Relaxed structures from a DFT study of one Au atom on free-standing monolayer 1H-WS2 with a vacancy of one W and all its six S neighbours

They can include metastable forms and reference structures, such as a clean host or a free molecule. Learned potentials proposed many of the starting structures, and made any amorphous part.

A slab (AuS48W26, net moment 1 μB), relaxed in r2SCAN+rVV10:
75
Lattice="14.2655 8.2362 0 -14.2655 8.2362 0 0 0 17" pbc="T T F"
S -4.746 4.528 6.946
S 4.737 4.524 6.95
S -6.372 7.306 6.948
S -3.167 7.279 6.946
S -0.005 7.267 6.944
S 3.158 7.273 6.947
S 6.366 7.304 6.945
S -7.963 10.047 6.95
S 7.958 10.045 6.944
S 11.255 9.968 6.945
S -4.741 10.068 6.946
S -1.57 10.077 6.944
S 1.565 10.07 6.946
S 4.737 10.062 6.946
S -6.309 12.811 6.946
S 6.307 12.806 6.944
S 0.011 12.97 6.946
S -1.554 4.422 6.95
S 1.537 4.418 6.955
S -9.656 7.33 6.956
S 9.657 7.344 6.962
S -11.264 9.95 6.965
S -3.06 12.898 6.963
S 3.069 12.887 6.951
W -1.431 2.597 8.499
W 1.407 2.6 8.502
W -3.155 5.424 8.499
W -0.011 5.407 8.5
W 3.146 5.417 8.501
W -6.352 5.463 8.5
W 6.348 5.465 8.5
W -11.295 8.126 8.503
W -7.985 8.223 8.501
W -4.76 8.218 8.5
W -1.581 8.217 8.499
W 1.572 8.211 8.5
W 4.754 8.212 8.5
W 7.978 8.223 8.5
W 11.309 8.191 8.499
W -9.577 10.924 8.502
W 9.566 10.93 8.499
W -6.342 10.972 8.501
W -3.138 11.005 8.5
W 0 11.026 8.5
W 3.137 10.999 8.499
W 6.342 10.966 8.499
W -4.693 13.743 8.5
W 4.693 13.73 8.501
W -1.501 13.905 8.5
W 1.55 13.906 8.5
Au 0 16.451 8.505
S -1.556 4.421 10.048
S 1.537 4.42 10.047
S -9.654 7.328 10.047
S 9.658 7.345 10.037
S -11.264 9.951 10.036
S -3.06 12.899 10.038
S 3.068 12.885 10.049
S -4.745 4.527 10.053
S 4.738 4.525 10.053
S -6.371 7.305 10.053
S -3.166 7.279 10.053
S -0.006 7.267 10.056
S 3.158 7.274 10.053
S 6.366 7.305 10.054
S -7.961 10.048 10.053
S 7.959 10.045 10.055
S 11.255 9.968 10.055
S -4.74 10.068 10.055
S -1.57 10.077 10.055
S 1.565 10.07 10.053
S 4.738 10.062 10.053
S -6.308 12.811 10.055
S 6.308 12.805 10.056
S 0.011 12.969 10.056

A slab (AuS48W26, net moment 1 μB), relaxed in r2SCAN+rVV10:
75
Lattice="14.2655 8.2362 0 -14.2655 8.2362 0 0 0 17" pbc="T T F"
S 3.009 1.752 6.945
S -4.74 4.545 6.947
S 4.743 4.548 6.947
S -7.96 4.595 6.945
S -6.368 7.325 6.945
S -3.16 7.294 6.947
S 0.003 7.288 6.944
S 3.164 7.299 6.947
S 6.368 7.325 6.947
S -7.961 10.066 6.945
S -4.74 10.082 6.947
S -1.567 10.091 6.947
S 1.567 10.098 6.945
S 4.737 10.088 6.945
S 7.959 10.068 6.947
S -6.31 12.825 6.944
S -0.014 12.99 6.945
S -3.004 1.734 6.965
S -1.539 4.44 6.953
S 1.553 4.442 6.952
S 9.651 7.348 6.953
S -9.66 7.365 6.963
S -3.07 12.906 6.951
S 3.057 12.919 6.962
Au 0 0 8.497
W -1.409 2.619 8.498
W 1.428 2.617 8.501
W -4.691 2.708 8.498
W 4.697 2.714 8.501
W -3.148 5.437 8.499
W 0.009 5.427 8.5
W 3.152 5.445 8.501
W -9.574 5.527 8.5
W -6.35 5.486 8.5
W 6.35 5.484 8.5
W 11.292 8.146 8.498
W -11.311 8.211 8.5
W -7.98 8.243 8.5
W -4.756 8.233 8.5
W -1.574 8.231 8.5
W 1.578 8.237 8.501
W 4.757 8.238 8.5
W 7.982 8.243 8.499
W -6.345 10.986 8.501
W -3.139 11.019 8.501
W -0.003 11.047 8.501
W 3.136 11.025 8.5
W 6.339 10.992 8.5
W -4.696 13.751 8.5
W -1.553 13.926 8.501
W 1.499 13.925 8.5
S -3.004 1.734 10.035
S -1.54 4.438 10.045
S 1.552 4.442 10.05
S -9.659 7.364 10.038
S 9.652 7.35 10.045
S -3.072 12.907 10.05
S 3.058 12.918 10.038
S 3.008 1.752 10.054
S -4.739 4.544 10.051
S 4.743 4.548 10.054
S -7.959 4.595 10.055
S -6.368 7.324 10.054
S -3.16 7.293 10.052
S 0.003 7.287 10.056
S 3.164 7.3 10.054
S 6.369 7.326 10.052
S -7.961 10.065 10.056
S -4.74 10.082 10.054
S -1.567 10.09 10.054
S 1.568 10.097 10.056
S 4.738 10.088 10.054
S 7.96 10.068 10.05
S -6.31 12.826 10.056
S -0.013 12.991 10.054

A slab (AuS48W26, net moment 1 μB), relaxed in r2SCAN+rVV10:
75
Lattice="14.2655 8.2362 0 -14.2655 8.2362 0 0 0 17" pbc="T T F"
S -4.737 4.546 6.944
S 4.736 4.546 6.944
S -7.954 4.596 6.944
S 7.952 4.596 6.944
S -6.362 7.328 6.946
S -3.16 7.296 6.946
S -0.001 7.283 6.945
S 3.158 7.296 6.946
S 6.361 7.328 6.946
S -11.245 9.966 6.946
S 11.243 9.967 6.946
S -7.956 10.071 6.946
S -4.737 10.09 6.948
S -1.567 10.097 6.949
S 1.565 10.097 6.949
S 4.735 10.09 6.948
S 7.954 10.071 6.946
S -1.55 4.426 6.962
S 1.548 4.426 6.963
S -9.643 7.36 6.951
S 9.641 7.36 6.95
S -3.075 12.921 6.955
S 3.073 12.921 6.955
S -0.001 13.005 6.964
Au -0.001 0 8.503
W -1.457 2.572 8.5
W 1.455 2.572 8.5
W 4.699 2.711 8.5
W -3.15 5.441 8.5
W -0.001 5.418 8.5
W 3.148 5.441 8.5
W -9.562 5.531 8.501
W -6.343 5.485 8.5
W 6.342 5.485 8.499
W 9.56 5.531 8.5
W -11.285 8.166 8.5
W -7.975 8.245 8.5
W -4.753 8.238 8.5
W -1.577 8.231 8.5
W 1.575 8.231 8.5
W 4.751 8.238 8.5
W 7.973 8.245 8.499
W 11.284 8.166 8.499
W 9.565 10.948 8.499
W -6.342 10.994 8.5
W -3.136 11.028 8.501
W 3.134 11.028 8.501
W 6.341 10.995 8.5
W -0.001 11.057 8.502
W -1.565 13.943 8.502
W 1.563 13.943 8.502
S -1.549 4.425 10.038
S 1.548 4.426 10.038
S -9.643 7.361 10.049
S 9.641 7.361 10.048
S -3.077 12.921 10.047
S 3.075 12.921 10.047
S -0.001 13.004 10.035
S -4.738 4.546 10.055
S 4.736 4.546 10.055
S -7.953 4.596 10.056
S 7.951 4.596 10.056
S -6.363 7.327 10.053
S -3.161 7.296 10.055
S -0.001 7.283 10.055
S 3.159 7.296 10.055
S 6.361 7.327 10.053
S -11.244 9.966 10.055
S 11.242 9.966 10.055
S -7.956 10.071 10.053
S -4.738 10.089 10.053
S -1.567 10.096 10.053
S 1.566 10.096 10.053
S 4.736 10.09 10.053
S 7.955 10.071 10.053

A slab (S48W26, net moment 2 μB), relaxed in r2SCAN+rVV10:
74
Lattice="14.2655 8.2362 0 -14.2655 8.2362 0 0 0 17" pbc="T T F"
S -4.707 4.502 6.949
S -1.55 4.525 6.917
S 1.537 4.516 6.921
S -9.571 7.28 6.922
S -6.348 7.289 6.943
S -3.162 7.311 6.942
S -0.004 7.336 6.939
S 3.156 7.302 6.942
S 6.345 7.285 6.942
S 9.572 7.288 6.925
S 4.767 10.05 6.942
S -4.767 10.06 6.942
S 1.562 10.116 6.949
S -6.368 12.776 6.941
S 3.16 12.839 6.917
S 6.368 12.772 6.94
S -3.151 12.852 6.926
S 4.7 4.494 6.952
S -11.388 9.878 6.995
S 11.365 9.896 6.985
S -8.007 10.03 6.952
S 8.003 10.031 6.951
S -1.56 10.123 6.952
S 0.004 13.101 6.986
W -1.372 2.805 8.5
W 1.351 2.796 8.5
W -6.309 5.447 8.5
W 6.305 5.445 8.5
W -3.148 5.462 8.5
W -0.007 5.484 8.5
W 3.136 5.452 8.5
W -11.154 7.98 8.501
W 11.158 8.015 8.499
W -7.96 8.197 8.501
W -4.76 8.22 8.5
W 4.756 8.211 8.5
W 7.956 8.196 8.499
W -1.584 8.26 8.5
W 1.579 8.256 8.5
W -9.63 10.893 8.5
W -6.381 10.945 8.5
W 6.378 10.942 8.5
W 9.625 10.903 8.499
W -3.173 10.999 8.5
W 3.173 10.987 8.5
W 0.006 11.09 8.5
W -4.76 13.705 8.5
W 4.762 13.696 8.5
W -1.728 13.862 8.5
W 1.759 13.852 8.501
S 4.7 4.494 10.049
S -11.388 9.879 10.006
S 11.365 9.896 10.014
S -8.007 10.031 10.049
S 8.003 10.031 10.048
S -1.56 10.123 10.048
S 0.003 13.101 10.015
S -4.707 4.502 10.051
S -1.55 4.525 10.083
S 1.536 4.517 10.079
S -9.57 7.28 10.079
S -6.347 7.289 10.058
S -3.162 7.311 10.057
S -0.004 7.336 10.06
S 3.156 7.302 10.057
S 6.345 7.285 10.057
S 9.572 7.288 10.074
S 4.768 10.049 10.057
S -4.767 10.06 10.058
S 1.562 10.116 10.051
S -6.368 12.777 10.059
S 3.16 12.838 10.083
S 6.368 12.772 10.061
S -3.152 12.852 10.074
